Relaxed crystal structures

WO2 (I4/m), relaxed in r2SCAN:
{"group": "I4/m", "cell": {"a": 10.129, "c": 8.827}, "sites": [["W", "8h", 0.3189, 0.1855, 0], ["W", "16i", 0.3516, 0.175, 0.3571], ["O", "8h", 0.1178, 0.171, 0], ["O", "16i", 0.3466, 0.3067, 0.1736], ["O", "8h", 0.5259, 0.1648, 0], ["O", "16i", 0.5452, 0.1658, 0.334]]}

Y2O(SeO3)2 (I4/m), relaxed in r2SCAN:
{"group": "I4/m", "cell": {"a": 11.695, "c": 5.619}, "sites": [["Y", "8h", 0.3886, 0.1012, 0], ["Se", "8h", 0.1873, 0.9093, 0], ["O", "4d", 0, 0.5, 0.25], ["O", "16i", 0.2708, 0.9648, 0.2239], ["O", "8h", 0.2155, 0.7701, 0]]}

Y2GeWO8 (I-4m2), relaxed in r2SCAN:
{"group": "I-4m2", "cell": {"a": 7.159, "c": 6.46}, "sites": [["Y", "2a", 0, 0, 0], ["Y", "2c", 0, 0.5, 0.25], ["Ge", "2b", 0, 0, 0.5], ["W", "2d", 0, 0.5, 0.75], ["O", "8i", 0.1861, 0, 0.6799], ["O", "8i", 0.3111, 0, 0.0744]]}
